Relaxed surfaces of PbCd15Ge8Si8P32 (P-4)

Miller indices refer to the conventional cell with roughly a = 11.5 Å, c = 10.6 Å. A slab's termination, or an adsorbate's site, needn't be the most stable one. Unless it was free, the lattice is the bulk crystal's, which may come from another functional.

A (201) slab (45 Cd, 24 Ge, 96 P, 3 Pb and 24 Si atoms), relaxed in r2SCAN with the first 80 atoms held:
192
Lattice="11.5291 0 0 0 24.178 0 0 0 29.0212" pbc="T T F"
P 4.098 1.98 11.634
P 1.195 8.02 11.612
P 6.978 8.004 11.619
P 4.131 14.068 11.587
P 9.843 14.076 11.62
P 6.98 20.126 11.625
P 9.724 1.811 11.677
P 1.203 20.125 11.654
Cd 0.036 0.118 12.31
Cd 5.763 0.121 12.293
Cd 2.895 6.204 12.277
Cd 8.634 6.17 12.34
Cd 5.766 12.206 12.299
Cd 11.493 12.219 12.287
Cd 2.879 18.28 12.313
Cd 8.65 18.282 12.31
P 4.308 10.257 13.148
P 1.413 16.326 13.147
P 7.136 16.362 13.129
P 4.282 22.364 13.144
P 7.162 4.228 13.164
P 10.043 10.284 13.171
P 10.057 22.391 13.161
P 1.532 4.283 13.33
Ge 2.932 14.569 13.521
Ge 8.598 14.593 13.532
Ge 8.597 2.434 13.607
Ge 2.931 2.456 13.621
Ge 0 8.513 13.57
Ge 5.765 8.485 13.555
Ge 0 20.63 13.586
Ge 5.765 20.602 13.57
P 1.805 12.612 14.051
P 7.398 0.539 14.242
P 1.687 0.571 14.23
P 4.551 6.6 14.207
P 10.334 6.603 14.225
P 7.431 12.668 14.216
P 4.549 18.712 14.232
P 10.326 18.736 14.216
Si 5.767 4.805 14.846
Si 2.925 10.835 14.822
Si 8.604 10.828 14.835
Si 5.762 16.901 14.833
Si 11.521 16.929 14.808
Si 2.89 22.933 14.832
Si 8.639 22.931 14.837
Si 0.008 4.799 14.883
P 9.997 15.345 15.223
P 4.393 3.082 15.324
P 10.116 3.077 15.284
P 1.486 9.144 15.272
P 7.222 9.11 15.263
P 4.367 15.176 15.266
P 1.472 21.234 15.294
P 7.247 21.205 15.28
Cd 0 1.094 16.104
Cd 5.765 1.094 16.104
Cd 2.88 7.131 16.086
Cd 8.659 7.153 16.109
Pb 0 13.183 16.104
Cd 5.765 13.182 16.104
Cd 2.87 19.24 16.113
Cd 8.649 19.208 16.107
P 1.203 5.288 16.721
P 6.98 5.288 16.692
P 9.724 11.151 16.744
P 4.098 11.32 16.701
P 6.978 17.344 16.686
P 1.195 17.361 16.679
P 4.131 23.409 16.654
P 9.843 23.416 16.687
Cd 2.895 15.544 17.344
Cd 2.879 3.442 17.38
Cd 8.65 3.444 17.377
Cd 0.036 9.458 17.377
Cd 5.763 9.461 17.36
Cd 8.634 15.51 17.407
Cd 5.766 21.546 17.366
Cd 11.493 21.56 17.354
Cd 10.998 2.95 7.837
P 9.921 0.679 7.925
P 4.027 12.751 7.931
Cd 10.88 15.172 7.894
P 6.972 18.796 7.914
P 3.98 0.731 7.952
Cd 5.64 2.5 8.028
P 7.058 6.6 7.955
P 1.131 6.725 7.957
Cd 2.819 8.481 8.014
Cd 8.625 8.462 8.001
P 9.846 12.887 7.983
Cd 5.776 14.417 8.01
P 1.127 19.011 8.029
Cd 8.574 20.626 8.005
Cd 2.381 21.244 7.962
Ge 5.97 11.171 8.176
Ge 0.218 11.306 8.163
Ge 5.903 23.308 8.153
Ge 8.937 4.984 8.297
Ge 2.995 5.13 8.271
Ge 8.871 17.205 8.304
Ge 0.269 23.263 8.313
Ge 2.563 17.503 8.99
P 1.696 3.306 9.13
P 1.68 15.41 9.066
P 4.617 21.499 9.129
P 4.749 9.335 9.218
P 10.465 9.449 9.24
P 7.589 3.282 9.273
P 7.575 15.439 9.273
P 10.415 21.551 9.299
Si 8.637 1.315 9.695
Si 5.785 19.645 9.709
Si 2.859 1.404 9.793
Si 5.808 7.382 9.761
Si 0.01 7.507 9.759
Si 2.897 13.491 9.751
Si 8.644 13.477 9.777
Si 11.448 19.616 9.865
P 4.299 5.774 10.208
P 1.403 11.887 10.204
P 7.156 11.856 10.206
P 4.402 17.91 10.224
P 7.128 23.932 10.182
P 10.053 5.836 10.277
P 10.047 17.927 10.263
P 1.436 23.933 10.277
Cd 2.892 9.938 11.016
Cd 8.628 9.935 11.043
Cd 5.788 15.897 11.043
Cd 5.76 3.864 11.063
Cd 11.489 15.968 11.071
Cd 2.922 21.975 11.052
Cd 8.594 22.057 11.089
Pb 0.008 3.783 11.153
P 7.203 1.435 18.023
P 4.363 7.446 17.978
P 7.139 13.587 18.049
P 10.039 19.65 18.039
P 1.297 1.545 18.222
P 4.257 19.586 18.227
P 10.003 7.569 18.251
Ge 11.443 17.928 18.509
Ge 5.717 5.719 18.565
Ge 2.907 24.023 18.628
Ge 0.044 5.891 18.698
Ge 8.538 11.882 18.656
Ge 5.861 17.922 18.725
Ge 8.604 23.897 18.675
Ge 3.037 11.755 18.835
P 1.579 13.705 18.865
P 7.458 9.934 19.226
P 1.633 22.146 19.201
P 10.185 16.164 19.284
P 4.677 3.79 19.357
P 10.302 4.067 19.356
P 1.966 9.718 19.437
P 4.701 15.968 19.424
P 7.583 21.905 19.465
Si 6.011 1.943 19.818
Si 3.291 7.861 19.835
Si 5.988 14.012 19.898
Si 11.139 14.284 19.915
Si 9.008 20.057 19.95
Si 2.85 20.347 19.857
Si 11.404 2.16 19.959
Si 8.666 8.191 20.007
P 1.114 18.819 20.307
P 4.35 0.475 20.404
P 1.577 6.479 20.437
P 6.843 6.708 20.398
P 7.226 18.704 20.54
P 9.557 0.807 20.593
P 4.464 12.451 20.573
P 9.493 12.831 20.629
Cd 2.49 16.591 20.719
Cd 2.549 4.135 20.785
Cd 5.355 22.268 20.831
Cd 8.201 4.455 20.887
Cd 5.56 10.187 20.873
Cd 8.188 16.431 20.896
Cd 0.149 8.911 21.031
P 1.518 14.247 21.032
P 7.741 1.975 21.394
P 5.031 7.723 21.433
P 7.724 14.005 21.462
P 10.943 19.739 21.464
P 1.41 2.05 21.559
P 3.571 20.742 21.873
Pb 1.101 22.158 21.93
P 9.507 8.364 21.992
